Relaxed structures: P42/mnm CrO2(100) on P4/mmm NbRu(101)

1 cell of CrO2(100) on 1 of NbRu(101), with [001] along [010]; the film is strained by +4.3% and +3.5% in the plane and −4.3% along its normal. The learned potential PET-MAD placed the film on the substrate, for up to three pairs of terminations. DFT then relaxed up to 6 Å on each side of the interface, with the rest of the substrate held and the rest of the film rigid, and the same atoms of each slab alone.

The interface (6 Cr, 6 Nb, 12 O and 6 Ru atoms), relaxed in r2SCAN+rVV10:
30
Lattice="3.0387 0 0 0 4.559 0 0 0 38.4" pbc="T T F"
Nb 0.001 3.106 6.761
Ru 1.526 0.832 6.994
Ru 1.518 3.11 8.977
Nb 0.002 0.823 9.065
Ru 1.519 0.763 11.309
Nb 0 3.042 11.309
Ru 1.53 2.998 13.387
Nb 0 0.668 13.688
Nb 0.043 2.432 15.73
Ru 1.553 0.076 15.985
Ru 1.56 2.276 17.889
Nb 0.04 0.229 18.223
O 1.563 3.763 19.353
Cr 0.048 2.833 20.566
O 1.567 1.931 21.195
O 0.048 4.319 21.616
Cr 1.569 0.552 22.595
O 0.048 1.43 23.389
O 1.568 3.7 23.783
Cr 0.047 2.842 24.664
O 1.568 1.96 25.482
O 0.048 4.239 25.926
Cr 1.568 0.58 26.758
O 0.048 1.48 27.591
O 1.568 3.759 28.035
Cr 0.048 2.86 28.868
O 1.568 1.96 29.7
O 0.048 4.239 30.144
Cr 1.568 0.58 30.977
O 0.048 1.48 31.81

The strained slab of P42/mnm CrO2(100) alone (6 Cr and 12 O atoms), relaxed in r2SCAN+rVV10:
18
Lattice="3.0387 0 0 0 4.559 0 0 0 25.6" pbc="T T F"
O 1.587 3.41 6.653
Cr 0.085 2.939 7.568
O 1.609 1.859 8.331
O 0.081 4.233 8.769
Cr 1.602 0.564 9.667
O 0.083 1.41 10.485
O 1.6 3.694 10.893
Cr 0.078 2.837 11.758
O 1.6 1.95 12.578
O 0.081 4.229 13.022
Cr 1.6 0.57 13.855
O 0.081 1.47 14.687
O 1.6 3.749 15.131
Cr 0.081 2.849 15.964
O 1.6 1.95 16.797
O 0.081 4.229 17.241
Cr 1.6 0.57 18.073
O 0.081 1.47 18.906
